Relaxed structures: amorphous SiO2/HfO2 with an oxide layer of 50% Eu and 50% Sr

Each slab has the added oxide between SiO2 below and HfO2 above. Learned potentials melted, quenched and relaxed it. DFT then relaxed only its middle, for up to 12 steps.

A slab (Eu4Hf24O106Si24Sr4), relaxed in r2SCAN:
162
Lattice="10.5 0 0 0 10.5 0 0 0 29" pbc="T T F"
O 7.549 8.555 5.091
O 10.416 8.448 5.228
O 9.002 6.321 5.272
O 5.518 10.246 5.436
O 6.22 2.295 5.623
Si 8.935 7.883 5.632
O 3.552 1.296 5.733
O 8.865 1.651 5.816
O 2.268 9.375 5.844
O 2.024 6.709 5.885
O 0.997 1.225 5.961
O 0.493 4.634 6.031
Si 5.123 1.172 6.113
O 8.237 4.099 6.082
Si 1.264 8.144 6.132
Si 6.49 9.203 6.17
Si 7.66 2.62 6.335
Si 9.44 5.14 6.301
Si 2.34 0.419 6.367
Si 10.136 1.412 6.786
Si 1.809 5.321 6.751
O 5.609 8.139 7.026
O 3.163 4.462 7.054
O 8.773 8.165 7.241
O 7.305 10.165 7.218
O 9.89 0.076 7.664
O 0.75 8.021 7.681
O 5.156 1.197 7.751
O 10.246 2.674 7.815
O 9.471 5.821 7.778
O 7.465 2.416 7.939
Si 8.641 9.618 7.943
O 2.434 0.303 7.977
O 1.423 5.681 8.304
Si 4.047 4.688 8.446
O 5.323 3.706 8.451
O 4.529 6.225 8.457
Si 0.167 6.698 8.477
Si 5.025 7.752 8.502
Si 6.013 2.256 8.648
O 3.753 8.69 8.918
Si 9.121 2.952 9.024
Si 2.883 10.016 9.351
O 6.31 7.707 9.527
O 8.539 9.336 9.495
O 8.497 4.23 9.618
O 3.197 4.217 9.727
O 10.23 7.072 9.941
O 9.33 1.689 9.968
O 6.307 2.067 10.191
O 3.951 0.302 10.285
O 1.574 9.694 10.259
Si 7.333 8.697 10.351
O 6.479 9.965 10.74
Sr 6.651 5.401 11.055
Si 3.033 4.463 11.365
O 8.11 7.719 11.402
Si 5.005 10.215 11.409
Si 9.721 7.268 11.453
Si 9.467 1.739 11.599
O 4.092 5.668 11.625
O 1.526 5.132 11.696
Si 1.031 9.81 11.833
Si 6.483 2.107 11.88
O 10.444 0.521 11.983
O 10.11 3.171 12.003
O 0.189 8.383 12.117
O 4.643 8.833 12.084
O 7.986 1.493 12.19
O 3.088 3.115 12.201
O 9.632 5.853 12.219
O 5.328 1.014 12.337
O 6.409 3.582 12.42
Si 0.216 4.605 12.545
O 2.208 9.969 12.873
Eu 3.454 7.34 13.039
Eu 3.29 1.575 13.88
O 0.434 4.527 14.107
O 4.91 6.565 14.302
O 5.182 2.246 14.657
Sr 6.254 4.46 15.154
O 6.893 9.854 15.532
O 2.313 2.333 15.634
Sr 10.392 2.64 15.581
O 3.655 9.299 15.651
O 8.049 5.99 15.802
Sr 10.498 6.2 15.849
Eu 5.551 8.094 15.751
Hf 6.234 1.156 15.902
O 7.776 2.43 15.854
O 4.58 1.192 17.171
O 9.652 1.04 17.407
O 9.484 4.201 17.413
O 1.678 7.58 17.436
O 4.159 4.296 17.467
O 1.592 4.45 17.454
O 4.225 7.473 17.51
O 9.5 7.637 17.474
Hf 2.924 9.307 17.545
O 1.929 0.594 17.648
Hf 2.986 2.499 17.585
O 6.819 7.664 17.593
O 6.881 4.256 17.676
Eu 8.256 9.521 17.707
O 6.994 0.917 17.803
Hf 8.128 5.995 17.823
Hf 8.235 2.595 17.99
Hf 2.996 5.913 18.042
O 4.439 9.566 18.868
Hf 0.413 0.769 19.037
Hf 5.498 0.803 19.143
Hf 0.311 4.252 19.089
Hf 0.321 7.772 19.093
Hf 5.492 4.21 19.151
Hf 5.56 7.739 19.168
O 4.365 2.486 19.302
O 1.719 2.554 19.35
O 9.682 5.956 19.263
O 9.813 9.553 19.256
O 9.689 2.537 19.416
O 4.388 5.943 19.483
O 1.781 9.315 19.49
O 6.916 2.567 19.61
O 1.698 5.991 19.583
O 6.907 6.038 19.558
O 6.855 9.452 19.584
O 0.546 0.742 21.203
O 5.795 0.743 21.211
O 0.543 4.25 21.203
O 5.79 4.247 21.213
O 0.543 7.742 21.203
O 5.792 7.744 21.212
O 3.073 0.739 21.402
O 8.32 0.741 21.404
O 3.07 4.238 21.405
O 8.317 4.242 21.408
O 3.07 7.738 21.407
O 8.319 7.741 21.408
Hf 1.96 2.488 21.687
Hf 7.207 2.491 21.697
Hf 1.957 5.989 21.69
Hf 7.205 5.992 21.698
Hf 1.96 9.487 21.688
Hf 7.208 9.492 21.696
Hf 4.543 0.737 22.794
Hf 9.796 0.74 22.788
Hf 4.541 4.237 22.797
Hf 9.795 4.242 22.79
Hf 4.542 7.737 22.797
Hf 9.796 7.74 22.791
O 0.59 2.494 23.157
O 3.396 2.486 23.218
O 5.838 2.491 23.168
O 8.651 2.49 23.218
O 0.589 5.994 23.164
O 3.395 5.986 23.22
O 5.836 5.992 23.171
O 8.648 5.991 23.221
O 0.59 9.49 23.159
O 3.396 9.489 23.218
O 5.838 9.49 23.168
O 8.65 9.493 23.219

A slab (Eu4Hf24O106Si24Sr4), relaxed in r2SCAN:
162
Lattice="10.5 0 0 0 10.5 0 0 0 29" pbc="T T F"
O 5.884 4.93 5.136
O 6.747 2.186 5.223
O 7.482 9.965 5.289
O 4.007 6.961 5.421
O 6.456 7.503 5.434
O 4.28 2.982 5.585
O 2.08 8.963 5.629
O 2.395 1.121 5.705
Si 5.82 3.424 5.792
O 1.711 3.65 5.789
O 1.597 6.34 5.758
Si 5.43 6.338 5.864
Si 7.099 0.85 6.089
Si 2.645 7.499 6.11
O 8.898 7.745 6.147
Si 7.484 8.54 6.101
Si 2.865 2.581 6.226
O 9.919 5.189 6.208
Si 1.023 4.974 6.4
Si 1.762 10.338 6.459
O 0.201 0.15 6.789
O 5.765 0.5 6.989
Si 9.241 6.435 7.037
O 8.332 1.097 7.109
O 6.34 3.605 7.333
O 5.428 6.012 7.479
O 7.07 8.876 7.649
O 7.943 5.783 7.729
O 2.886 7.628 7.715
O 3.097 2.569 7.825
Si 9.657 0.679 7.919
O 2.472 10.2 7.903
O 1.308 4.886 8.002
Si 6.574 5.019 8.116
O 10.321 6.966 8.159
Si 6.027 9.979 8.239
Si 3.154 8.936 8.637
O 10.076 2.051 8.714
Si 2.344 3.777 8.801
O 4.735 9.194 8.767
O 9.318 9.978 8.887
O 6.511 0.386 9.439
O 3.473 4.543 9.689
O 6.436 4.847 9.695
O 1.515 3.053 9.943
Si 10.398 6.973 9.852
Si 0.171 2.176 10.207
Sr 5.729 7.325 10.239
O 2.814 8.707 10.19
O 7.599 8.419 10.308
Si 8.846 9.392 10.327
O 9.429 5.795 10.422
O 1.354 6.649 10.511
O 10.117 8.392 10.605
O 6.782 2.397 10.922
Si 6.852 0.748 10.985
O 9.64 3.214 10.967
O 0.546 0.992 11.149
Si 6.425 3.928 11.079
O 8.382 0.204 11.226
Si 3.519 4.842 11.338
O 3.759 6.503 11.334
Si 2.475 7.542 11.283
Si 9.285 4.659 11.568
O 5.015 4.258 11.764
O 7.627 4.634 11.941
O 5.803 0.218 12.039
O 2.344 4.487 12.301
O 2.382 8.164 12.751
Sr 1.11 2.506 12.938
O 9.911 4.779 13.022
Eu 5.021 0.972 13.937
O 3.293 2.347 13.979
Eu 7.899 4.391 14.4
Si 2.806 8.309 14.386
O 6.469 2.546 14.65
O 3.486 9.76 14.732
Sr 0.98 5.669 14.768
O 3.901 7.151 14.773
O 1.39 8.096 15.131
O 1.239 2.928 15.425
Si 2.912 3.006 15.405
O 8.898 2.721 15.612
O 3.292 4.57 15.646
O 6.349 5.414 15.617
O 9.195 5.842 15.581
O 6.018 0.166 15.758
Hf 4.625 6.006 16.32
Hf 7.123 1.815 16.412
O 3.685 2.096 16.542
Sr 10.346 9.1 16.668
Eu 4.311 9.858 16.876
Hf 10.387 2.456 16.986
O 8.798 0.874 17.293
O 0.992 0.692 17.433
Eu 8.088 5.644 17.382
O 3.494 7.498 17.387
O 6.015 7.026 17.634
O 6.953 3.426 17.661
O 1.606 3.632 17.932
O 9.664 4.074 17.953
O 6.359 0.698 18.255
O 4.554 4.5 18.283
Hf 3.378 2.827 18.423
O 0.924 7.705 18.382
O 8.468 7.688 18.564
O 3.448 0.624 18.673
Hf 2.787 7.583 19.187
Hf 8.446 0.725 19.264
O 10.143 2.015 19.335
Hf 1.239 0.565 19.403
Hf 6.535 7.709 19.365
O 4.75 8.841 19.37
Hf 6.148 3.867 19.451
Hf 0.451 4.092 19.532
O 9.972 9.858 19.509
Hf 5.192 0.385 19.774
Hf 10.079 7.683 19.786
O 4.808 2.418 19.863
O 6.943 5.762 19.928
O 9.925 5.761 19.943
O 2.249 5.85 20.021
O 7.476 2.329 20.105
O 2.058 2.404 20.058
O 2.107 9.309 20.083
O 7.257 9.583 20.07
O 0.815 0.62 21.658
O 6.066 0.617 21.66
O 0.811 4.107 21.668
O 6.062 4.107 21.662
O 0.813 7.606 21.657
O 6.064 7.607 21.655
O 3.339 0.61 21.849
O 3.335 7.604 21.846
O 8.589 0.614 21.856
O 3.336 4.106 21.862
O 8.587 4.111 21.865
O 8.586 7.612 21.853
Hf 2.22 2.357 22.148
Hf 7.471 2.361 22.15
Hf 2.219 5.854 22.147
Hf 7.471 5.86 22.145
Hf 2.224 9.358 22.135
Hf 7.474 9.362 22.143
Hf 4.805 0.607 23.239
Hf 10.059 0.611 23.243
Hf 4.807 4.105 23.245
Hf 4.804 7.605 23.235
Hf 10.055 7.61 23.24
Hf 10.055 4.109 23.251
O 0.847 2.357 23.622
O 6.095 2.359 23.619
O 0.846 5.862 23.619
O 6.095 5.859 23.611
O 0.847 9.362 23.602
O 6.095 9.358 23.607
O 3.656 2.353 23.674
O 8.908 2.36 23.678
O 3.657 5.86 23.671
O 8.906 5.865 23.673
O 3.656 9.355 23.66
O 8.908 9.361 23.671

A slab (Eu4Hf24O106Si24Sr4), relaxed in r2SCAN:
162
Lattice="10.5 0 0 0 10.5 0 0 0 29" pbc="T T F"
O 0.84 8.941 5.197
O 9.098 7.178 5.439
O 5.346 7.885 5.516
O 3.725 9.862 5.46
O 8.989 4.465 5.702
O 6.382 10.398 5.651
O 1.665 0.791 5.764
O 8.192 1.866 5.856
O 2.261 3.598 5.928
O 4.191 5.452 5.892
O 6.791 5.821 5.917
Si 2.143 9.735 5.901
Si 9.937 8.491 5.976
Si 5.168 9.394 6.084
O 8.937 9.77 6.066
Si 8.383 5.905 6.186
Si 5.375 6.476 6.314
Si 7.77 0.373 6.365
Si 1.586 2.216 6.526
Si 9.028 3.075 6.553
O 0.037 2.566 6.732
Si 2.922 4.879 6.72
O 1.899 6.135 6.959
O 2.336 8.826 7.262
O 10.449 7.977 7.43
Si 1.474 7.513 7.739
O 5.347 9.317 7.712
O 8.534 5.994 7.811
O 2.355 1.893 7.912
O 5.153 6.781 7.912
O 7.542 0.557 7.96
O 8.458 3.424 8.051
O 3.437 4.273 8.151
Si 5.214 8.133 8.827
Si 8.52 4.809 8.921
Si 2.932 2.97 8.966
Si 7.545 9.966 9.229
O 1.849 7.206 9.27
O 9.071 9.421 9.253
O 6.664 8.547 9.485
O 9.87 4.85 9.815
O 4.015 8.51 9.839
O 1.332 9.649 9.782
O 1.676 3.636 9.888
O 7.261 4.784 9.915
O 3.858 2.351 10.149
Si 2.419 8.489 10.1
O 7.036 0.441 10.401
Si 10.25 9.583 10.355
Si 0.558 4.359 10.802
O 9.906 0.349 11.199
O 10.282 8.146 11.192
Si 7.004 4.323 11.447
O 0.983 5.775 11.644
O 7.398 2.749 11.738
O 2.35 8.054 11.686
Si 6.815 1.225 11.763
Si 3.743 1.85 11.751
O 2.778 0.579 11.943
O 5.523 4.679 11.862
O 5.242 1.269 12.137
O 0.121 3.514 12.116
Si 0.887 7.364 12.053
O 8.054 5.255 12.366
O 7.554 7.982 12.692
Sr 0.583 1.188 12.844
O 3.372 2.947 12.912
O 7.413 0.305 12.975
Si 7.621 6.472 13.374
Sr 3.706 9.3 13.41
O 0.715 7.42 13.639
Si 7.891 9.354 13.555
Eu 4.352 4.977 13.654
Eu 10.482 5.027 13.834
O 9.464 9.555 13.847
O 6.343 6.143 14.301
O 8.837 6.481 14.479
O 2.045 4.866 14.603
O 1.833 10.152 14.636
O 3.749 7.072 14.687
O 7.082 9.17 14.962
Hf 0.343 9.03 15.175
Sr 2.431 2.51 15.371
O 10.349 3.69 15.702
O 4.252 4.236 15.868
Hf 2.715 6.131 15.964
O 10.196 0.407 16.168
Eu 7.565 7.249 16.187
O 1.201 7.413 16.225
Sr 7.695 0.525 16.42
O 9.418 8.47 16.758
Hf 10.001 4.136 17.533
O 7.834 3.088 17.618
O 9.013 5.909 17.577
O 5.421 1.44 17.651
O 1.96 1.752 17.668
Eu 5.465 3.843 17.679
O 3.692 6.319 17.774
O 6.751 8.825 17.832
O 1.126 5.452 17.896
O 6.397 6.017 17.905
Hf 0.28 0.6 17.991
Hf 0.087 7.376 17.988
O 1.197 9.248 18.091
O 4.284 9.475 18.304
Hf 5.121 7.576 18.52
O 10.181 2.446 18.623
Si 5.001 0.419 18.809
O 8.802 0.362 18.886
O 3.686 3.901 19.092
Hf 7.821 5.814 19.446
Hf 2.401 2.393 19.503
Hf 8.277 2.602 19.493
Hf 2.529 5.673 19.467
O 9.011 7.611 19.454
Hf 7.822 9.208 19.476
Hf 2.552 9.276 19.563
O 9.163 4.368 19.67
O 3.732 0.797 19.751
O 1.243 7.413 19.829
O 6.273 0.226 19.859
O 6.639 4.001 19.89
O 3.728 7.53 19.932
O 1.226 0.486 19.996
O 6.473 7.494 20.03
O 1.369 4.05 20.068
O 2.399 2.252 21.608
O 7.648 2.263 21.599
O 7.651 5.749 21.599
O 2.401 5.758 21.606
O 2.397 9.254 21.607
O 7.646 9.251 21.598
O 5.121 2.256 21.794
O 10.374 2.257 21.794
O 5.124 5.755 21.792
O 10.377 5.757 21.798
O 5.12 9.256 21.795
O 10.371 9.256 21.793
Hf 0.991 0.506 22.089
Hf 6.237 0.506 22.082
Hf 0.993 4.006 22.09
Hf 6.245 4.006 22.085
Hf 0.993 7.507 22.091
Hf 6.24 7.506 22.081
Hf 3.659 2.254 23.189
Hf 8.906 2.255 23.183
Hf 3.661 5.754 23.188
Hf 8.906 5.753 23.185
Hf 3.656 9.254 23.19
Hf 8.904 9.254 23.182
O 7.614 0.507 23.547
O 2.365 0.504 23.561
O 4.807 0.506 23.614
O 10.054 0.505 23.611
O 2.37 4.007 23.559
O 4.812 4.005 23.612
O 7.617 4.008 23.56
O 10.059 4.004 23.613
O 2.367 7.507 23.563
O 4.81 7.504 23.611
O 7.615 7.503 23.551
O 10.056 7.507 23.615

A slab (Eu4Hf24O106Si24Sr4), relaxed in r2SCAN:
162
Lattice="10.5 0 0 0 10.5 0 0 0 29" pbc="T T F"
O 9.739 0.756 5.084
O 1.187 9.284 5.214
O 9.006 8.667 5.412
O 8.738 3.546 5.511
O 8.251 6.157 5.496
Si 10.173 9.781 5.67
O 3.973 8.956 5.813
O 6.047 0.08 5.929
O 2.245 6.961 5.871
Si 9.345 2.083 5.995
O 5.645 2.652 6.021
O 3.972 4.904 6.02
O 6.487 8.022 6.082
Si 2.411 8.58 6.086
Si 8.047 7.609 6.209
Si 8.325 4.835 6.433
O 3.032 2.526 6.539
Si 5.438 9.182 6.489
Si 6.451 1.424 6.733
O 0.265 2.458 6.661
Si 4.377 3.445 6.652
Si 2.793 5.747 6.799
O 8.058 1.578 6.855
Si 1.647 2.975 7.293
O 1.712 4.614 7.271
O 6.914 4.845 7.28
O 10.213 9.863 7.291
O 9.506 5.06 7.545
O 2.159 9.079 7.622
O 8.411 7.379 7.818
O 3.34 6.514 8.112
O 5.422 9.258 8.132
O 4.755 3.789 8.213
O 0.404 7.352 8.215
Si 0.667 8.96 8.235
O 5.941 1.275 8.266
Si 9.608 6.411 8.444
O 1.731 2.239 8.723
Si 6.05 4.673 8.661
Si 5.406 0.045 9.237
O 5.64 6.125 9.268
O 7.211 3.998 9.627
Si 4.004 6.387 9.602
O 0.203 9.355 9.711
O 10.037 3.461 9.791
O 9.087 5.934 9.932
O 4.117 0.463 10.047
Si 0.893 2.599 10.089
O 3.615 4.953 10.245
O 6.626 10.199 10.246
Sr 7.053 7.97 10.309
Si 8.724 4.312 10.392
O 3.921 7.586 10.643
O 0.586 1.19 10.793
Si 0.137 10.177 11.103
O 1.935 3.213 11.164
Sr 6.886 1.885 11.459
Si 2.716 4.592 11.56
O 9.119 10.296 11.679
O 1.739 5.793 11.838
O 8.402 3.872 11.851
Sr 3.01 0.757 12.131
O 1.19 9.514 12.085
Eu 2.469 7.735 12.465
O 3.791 4.27 12.762
O 5.122 2.033 13.216
Si 8.736 10.268 13.301
O 7.354 0.578 13.503
O 8.762 8.752 13.746
Si 4.03 3.069 13.846
O 3.463 9.462 13.801
O 2.572 2.355 14.045
O 9.898 0.649 14.111
O 0.608 6.815 14.216
O 3.28 6.849 14.467
Eu 6.29 1.533 15.207
Si 1.855 6.565 15.198
O 4.559 3.277 15.374
Eu 9.888 8.164 15.516
Hf 3.72 8.73 15.512
Si 9.561 1.113 15.65
O 5.486 7.833 15.626
O 8.554 2.373 15.811
O 8.077 6.991 16
Eu 2.159 2.811 16.143
O 1.747 5.176 16.054
O 1.805 7.998 16.081
O 8.641 10.329 16.19
O 4.91 10.488 16.227
O 0.536 1.046 16.429
Si 6.688 7.496 16.582
Sr 8.481 4.722 17.082
O 6.292 6.348 17.694
O 6.866 8.712 17.737
O 2.937 1.256 17.829
O 0.248 3.627 17.758
O 6.208 3.715 17.837
O 10.283 6.38 17.793
O 10.151 9.063 17.93
O 3.086 9.253 17.933
O 3.146 3.899 17.992
O 3.231 6.452 17.961
Hf 4.678 0.053 18.218
Hf 1.432 5.338 18.168
Hf 8.328 10.2 18.175
Hf 1.206 0.022 18.314
O 6.741 0.944 18.3
Hf 4.783 5.159 18.347
O 9.677 1.013 18.739
Hf 6.471 2.639 19.432
Hf 10.092 7.632 19.415
Hf 3.049 2.577 19.52
Hf 10.243 2.756 19.483
Hf 3.148 7.836 19.461
O 8.347 6.613 19.627
Hf 6.678 7.614 19.562
O 1.373 1.454 19.74
O 4.725 1.472 19.661
O 1.411 6.716 19.718
O 8.347 3.481 19.757
O 4.903 6.602 19.821
O 4.928 9.182 19.805
O 1.389 9.24 19.91
O 8.282 9.172 19.933
O 4.849 3.949 19.991
O 1.409 4.028 19.971
O 3.123 2.779 21.591
O 6.611 2.776 21.595
O 10.098 2.778 21.589
O 3.132 8.03 21.584
O 6.622 8.027 21.59
O 10.113 8.029 21.587
O 3.118 0.058 21.778
O 6.616 0.058 21.787
O 10.114 0.056 21.78
O 3.12 5.305 21.788
O 6.616 5.307 21.793
O 10.115 5.304 21.787
Hf 1.365 4.198 22.072
Hf 4.868 4.192 22.081
Hf 8.362 4.191 22.078
Hf 1.367 9.447 22.064
Hf 4.869 9.443 22.068
Hf 8.364 9.442 22.071
Hf 3.115 1.528 23.173
Hf 6.613 1.529 23.18
Hf 10.11 1.529 23.172
Hf 3.123 6.783 23.172
Hf 6.621 6.783 23.179
Hf 10.119 6.781 23.173
O 1.357 2.828 23.539
O 1.374 8.081 23.536
O 4.873 8.079 23.548
O 1.363 0.388 23.59
O 4.86 0.383 23.596
O 8.365 0.383 23.598
O 4.862 2.826 23.557
O 8.356 2.826 23.556
O 1.369 5.641 23.596
O 4.868 5.637 23.604
O 8.372 5.636 23.602
O 8.369 8.078 23.55

A slab (Eu4Hf24O106Si24Sr4), relaxed in r2SCAN:
162
Lattice="10.5 0 0 0 10.5 0 0 0 29" pbc="T T F"
O 8.508 2.124 5.296
O 2.84 7.321 5.346
O 8 7.351 5.307
O 0.157 7.94 5.263
O 0.565 1.267 5.45
O 5.884 2.443 5.535
O 5.411 6.386 5.511
O 2.162 9.77 5.46
O 3.276 1.653 5.667
O 7.429 4.682 5.664
O 9.048 9.944 5.662
Si 1.643 8.293 5.843
Si 9.534 1 5.929
Si 9.2 8.319 5.913
Si 7.337 3.072 5.969
Si 6.974 6.236 5.982
Si 1.981 0.748 6.075
Si 3.934 6.487 6.205
O 3.195 5.057 6.43
Si 4.66 1.943 6.485
O 4.979 0.571 7.301
O 1.437 8.235 7.44
O 9.583 1.3 7.532
O 9.196 7.953 7.516
O 7.467 2.858 7.577
O 4.41 3.12 7.574
O 7.012 6.582 7.584
O 4.149 7.168 7.647
O 1.915 0.639 7.721
Si 3.121 4.091 7.718
O 1.792 3.168 7.85
O 7.395 0.229 8.147
Si 8.22 1.629 8.335
O 5.629 8.942 8.4
Si 8.152 7.243 8.544
Si 5.835 0.018 8.554
Si 1.863 1.843 8.813
Si 4.566 7.911 8.959
Si 1.647 8.155 9.018
O 3.312 4.995 9.051
O 3.155 8.592 9.435
O 8.81 6.074 9.503
O 1.316 6.63 9.523
O 7.769 8.391 9.633
O 0.549 1.761 9.753
O 0.654 9.175 9.812
O 3.076 2.041 9.872
O 8.248 1.982 9.914
O 5.405 0.282 10.104
O 5.204 6.989 10.132
Si 2.348 5.589 10.224
O 1.797 4.21 10.883
Si 8.627 5.702 11.093
Si 2.938 3.019 11.205
O 7.762 4.31 11.194
Si 7.822 8.385 11.244
Si 0.43 1.79 11.347
Si 8.136 2.716 11.362
O 3.05 6.41 11.414
Si 0.304 9.311 11.373
Si 5.296 10.049 11.587
O 7.645 6.854 11.743
Si 4.538 7.041 11.659
O 9.361 8.655 11.71
O 4.268 3.521 11.823
O 4.415 8.675 11.831
O 0.102 0.326 11.88
O 9.727 2.725 11.868
O 6.85 9.494 11.893
O 9.929 5.641 12.035
O 1.833 2.138 12.14
O 1.324 8.675 12.423
O 7.17 2.187 12.493
O 4.701 0.519 12.678
O 5.251 6.263 12.833
Eu 5.955 4.171 13.17
Eu 10.497 7.254 13.494
Sr 2.476 0.06 13.636
Sr 0.064 3.904 13.897
Sr 6.248 0.776 14.491
O 4.807 3.134 14.709
O 8.067 4.321 14.662
O 9.054 8.131 14.815
O 1.02 5.92 14.883
O 1.52 2.275 15.163
O 3.915 0.536 15.571
O 9.282 0.818 15.7
Hf 3.457 2.51 15.93
O 1.105 9.841 15.891
Hf 9.434 9.345 16.331
Eu 8.358 3.004 16.391
Sr 7.978 6.388 16.37
Hf 0.658 1.166 16.621
O 6.711 1.665 16.655
Hf 1.287 5.894 16.836
O 2.539 4.286 17.094
O 10.1 4.67 17.06
O 7.609 9.018 17.074
O 10.2 7.477 17.263
Eu 3.254 9.836 17.329
O 2.724 7.403 17.413
O 4.403 2.631 17.636
O 2.293 1.227 17.695
O 7.002 4.109 17.852
O 10.04 2.253 18.014
O 10.2 10.195 18.151
O 5.244 10.416 18.316
O 6.578 6.964 18.372
Hf 6.058 1.737 18.456
Hf 6.681 8.978 18.861
Hf 3.303 3.701 18.964
O 1.082 5.79 18.998
Hf 10.17 4.131 19.085
O 4.332 5.445 19.122
O 7.641 0.495 19.152
Hf 10.112 7.375 19.24
Hf 6.623 5.271 19.313
O 8.806 5.721 19.338
Hf 3.149 7.075 19.323
Hf 9.477 0.915 19.505
O 1.427 3.224 19.743
O 4.704 8.241 19.675
O 8.618 2.924 19.825
O 5.08 3.058 19.827
O 1.42 8.194 19.79
O 8.474 8.435 19.776
O 3.15 4.512 21.379
O 6.647 4.519 21.377
O 10.148 4.513 21.375
O 3.15 9.761 21.378
O 6.648 9.768 21.375
O 10.145 9.764 21.376
O 3.147 1.983 21.571
O 6.647 1.991 21.569
O 10.148 1.986 21.571
O 3.147 7.233 21.573
O 6.647 7.241 21.576
O 10.148 7.236 21.566
Hf 1.399 3.1 21.861
Hf 4.897 3.104 21.86
Hf 8.398 3.105 21.858
Hf 1.398 8.35 21.858
Hf 4.896 8.353 21.863
Hf 8.398 8.355 21.859
Hf 3.147 0.514 22.963
Hf 6.647 0.518 22.959
Hf 10.146 0.515 22.961
Hf 3.147 5.764 22.964
Hf 6.647 5.767 22.964
Hf 10.147 5.766 22.958
O 1.397 4.47 23.332
O 4.898 4.472 23.335
O 8.398 4.472 23.332
O 1.396 9.72 23.329
O 4.899 9.722 23.336
O 8.398 9.722 23.334
O 1.397 1.662 23.39
O 4.897 1.663 23.387
O 8.396 1.665 23.384
O 1.395 6.913 23.387
O 4.895 6.913 23.391
O 8.4 6.915 23.386

A slab (Eu4Hf24O106Si24Sr4), relaxed in r2SCAN:
162
Lattice="10.5 0 0 0 10.5 0 0 0 30" pbc="T T F"
O 2.934 7.616 5.479
O 2.021 5.082 5.633
O 2.283 10.496 5.848
O 10.009 3.853 5.998
O 4.697 5.555 6.037
Si 3.159 6.142 6.163
O 1.854 2.555 6.253
O 7.084 4.106 6.254
Si 1.091 3.98 6.431
Si 2.674 8.983 6.361
O 6.705 0.15 6.612
Si 2.622 1.268 6.831
O 4.266 1.364 6.819
Si 8.585 3.684 6.845
O 9.384 10.019 6.808
Si 6.032 5.204 6.928
O 4.204 9.258 6.939
Si 5.177 0.056 7.218
O 8.49 2.088 7.188
O 6.965 6.523 7.181
O 1.292 8.655 7.193
Si 8.154 0.487 7.339
O 9.471 7.399 7.411
Si 10.236 8.835 7.604
O 2.877 6.383 7.75
O 1.141 4.42 7.998
O 8.774 4.814 8.025
Si 8.352 6.4 8.043
O 2.164 1.002 8.391
O 5.543 4.683 8.401
Si 2.068 5.465 8.814
O 5.476 10.496 8.781
O 8.065 0.122 8.917
O 10.206 9.215 9.185
O 3.142 4.336 9.448
O 7.983 6.701 9.569
Si 4.813 4.228 9.745
Si 2.513 0.201 9.834
O 5.422 2.681 9.835
Si 5.319 1.064 10.037
O 1.344 6.259 10.02
O 2.772 9.162 9.973
Si 9.01 9.968 10.036
O 3.781 1.011 10.533
O 1.399 0.953 10.776
O 8.247 8.872 10.918
O 4.933 5.122 11.033
Si 8.216 7.285 11.042
O 9.446 0.587 11.104
O 6.342 0.507 11.158
Sr 4.048 7.457 11.431
Si 0.667 6.206 11.543
O 9.615 6.688 11.6
Sr 2.441 3.075 11.679
Si 0.322 0.7 11.965
O 6.985 6.949 12.013
O 0.735 4.741 12.131
O 1.555 7.283 12.419
O 0.689 9.773 12.635
Si 6.492 0.64 12.781
O 0.378 1.961 12.926
O 6.647 2.275 12.992
O 5.022 0.185 13.338
O 4.112 3.344 13.398
Sr 9.289 3.713 13.352
O 6.717 4.744 13.395
Si 1.504 8.61 13.396
Si 6.434 6.387 13.456
O 7.624 10.328 13.533
Si 5.712 3.459 13.619
O 3.119 8.932 13.553
O 4.886 6.677 13.669
Si 4.118 9.924 14.436
O 7.268 7.037 14.683
O 0.799 8.43 14.827
O 3.137 0.488 15.145
O 5.688 3.236 15.237
Eu 7.721 9.116 15.402
Eu 3.429 2.767 15.593
O 0.255 4.805 15.626
O 5.076 9.26 15.594
O 8.706 2.687 15.673
Sr 5.074 6.631 16.247
O 1.263 1.89 16.279
Eu 1.467 10.112 16.469
O 6.989 0.54 16.578
Hf 10.362 3.195 16.584
Eu 0.51 6.828 16.578
Hf 6.925 2.613 16.674
O 3.415 4.672 16.842
O 2.526 8.102 16.837
O 9.37 8.395 16.86
O 7.117 4.503 17.332
O 4.869 1.893 17.365
O 6.689 8.535 17.528
Hf 5.501 10.163 17.579
O 3.429 10.399 17.958
O 7.794 2.37 18.535
O 9.964 3.613 18.479
O 9.525 6.284 18.49
O 1.628 6.429 18.578
Hf 8.392 8.069 18.649
O 2.04 3.05 18.659
Hf 3.182 4.967 18.753
O 4.3 6.631 18.768
Hf 2.866 8.416 18.785
O 1.144 9.635 18.769
O 8.869 10.22 18.821
Hf 3.544 1.776 18.925
Hf 8.133 4.692 19.003
O 7.16 6.489 19.223
Si 7.905 0.962 19.292
O 6.358 0.435 19.405
O 4.46 3.514 19.587
O 4.688 8.983 19.615
Hf 0.563 3.249 20.151
Hf 0.402 6.493 20.222
O 9.873 8.197 20.175
Hf 5.616 7.184 20.312
Hf 10.468 10.14 20.335
O 1.2 1.352 20.529
O 1.863 4.791 20.474
O 8.888 1.312 20.604
O 2.233 7.873 20.623
O 3.906 1.037 20.689
O 7.109 4.159 20.704
O 9.678 4.819 20.719
O 7.011 8.704 20.688
Hf 5.387 10.137 21.355
Hf 5.335 3.486 21.468
O 4.434 5.439 21.45
O 6.23 1.681 21.819
O 6.817 6.529 21.921
O 4.785 8.067 22.082
O 1.258 9.876 22.081
O 0.893 3.232 22.206
O 1.112 6.492 22.221
O 9.269 9.851 22.204
Hf 2.469 1.24 22.343
Hf 8.075 1.097 22.495
O 3.517 3.058 22.496
Hf 2.412 4.852 22.52
Hf 8.108 4.92 22.461
O 9.155 6.71 22.459
Hf 2.7 8.276 22.529
O 8.764 3.015 22.7
O 3.696 10.2 22.767
Hf 7.771 8.219 22.866
O 6.768 10.013 22.864
O 6.199 4.432 23.24
Hf 5.326 6.296 23.319
O 3.33 6.443 23.581
Hf 0.076 9.949 23.794
Hf 10.4 3.064 23.9
Hf 0.015 6.602 23.919
O 1.288 1.281 24.006
O 9.284 1.099 24.188
O 1.281 4.707 24.229
O 9.305 4.89 24.241
O 1.369 8.328 24.16
O 6.601 7.423 24.271
O 9.342 8.36 24.344
